Relaxed surfaces of HfO2 (P42/mnm)

Miller indices refer to the conventional cell with roughly a = 4.8 Å, c = 3.2 Å. A slab's termination, or an adsorbate's site, needn't be the most stable one. Unless it was free, the lattice is the bulk crystal's, which may come from another functional.

A (110) slab with H added as an adsorbate (HHf12O24), relaxed in r2SCAN with the first 24 atoms held:
37
Lattice="6.4404 0 0 0 6.8423 0 0 0 24.5097" pbc="T T F"
O 0 0 6.289
O 3.22 0 6.289
Hf 1.61 0 7.422
Hf 4.83 0 7.422
O 1.61 2.153 7.446
O 4.83 2.153 7.446
O 1.61 4.689 7.446
O 4.83 4.689 7.446
Hf 0 3.421 7.7
Hf 3.22 3.421 7.7
O 0 0 8.945
O 3.22 0 8.945
O 0 3.421 9.665
O 3.22 3.421 9.665
Hf 0 0 11.005
Hf 3.22 0 11.005
O 1.61 1.379 11.005
O 4.83 1.379 11.005
Hf 1.61 3.421 11.005
Hf 4.83 3.421 11.005
O 1.61 5.464 11.005
O 4.83 5.464 11.005
O 0 3.421 12.345
O 3.22 3.421 12.345
O 3.219 -0.001 13.128
O 6.439 0.001 13.179
Hf 3.219 3.421 14.288
Hf 6.439 3.418 14.278
Hf 1.672 6.841 14.524
Hf 4.766 6.841 14.526
O 1.606 2.117 14.603
O 4.832 2.116 14.602
O 1.603 4.723 14.601
O 4.835 4.723 14.602
O 3.219 6.84 15.751
O 6.439 6.841 15.87
H 6.44 6.833 16.827
